Relaxed crystal structures

Gd4Ni2Si2Bi (Pnma), relaxed in r2SCAN:
{"group": "Pnma", "cell": {"a": 11.629, "b": 4.141, "c": 16.705}, "sites": [["Gd", "4c", 0.0475, 0.25, 0.1014], ["Gd", "4c", 0.0628, 0.25, 0.725], ["Gd", "4c", 0.1932, 0.25, 0.531], ["Gd", "4c", 0.1937, 0.25, 0.3125], ["Ni", "4c", 0.2856, 0.25, 0.1552], ["Ni", "4c", 0.4633, 0.25, 0.9536], ["Si", "4c", 0.3161, 0.25, 0.6863], ["Si", "4c", 0.4732, 0.25, 0.0961], ["Bi", "4c", 0.1605, 0.25, 0.9199]]}

Ti2MnOs (Fm-3m), relaxed in r2SCAN:
{"group": "Fm-3m", "cell": {"a": 6.09}, "sites": [["Ti", "8c", 0.25, 0.25, 0.25], ["Mn", "4a", 0, 0, 0], ["Os", "4b", 0.5, 0.5, 0.5]]}

GdPt2In5Sn2 (I4/mmm), relaxed in r2SCAN:
{"group": "I4/mmm", "cell": {"a": 4.655, "c": 21.328}, "sites": [["Gd", "2a", 0, 0, 0], ["Pt", "4e", 0, 0, 0.1756], ["In", "2b", 0, 0, 0.5], ["In", "8g", 0, 0.5, 0.1047], ["Sn", "4d", 0, 0.5, 0.25]]}

GdPt2In5Sn2 (I-4m2), relaxed in r2SCAN:
{"group": "I-4m2", "cell": {"a": 4.604, "c": 21.865}, "sites": [["Gd", "2a", 0, 0, 0], ["Sn", "2b", 0, 0, 0.5], ["Sn", "2c", 0, 0.5, 0.25], ["In", "2d", 0, 0.5, 0.75], ["Pt", "4e", 0, 0, 0.1767], ["In", "4f", 0, 0.5, 0.1071], ["In", "4f", 0, 0.5, 0.892]]}
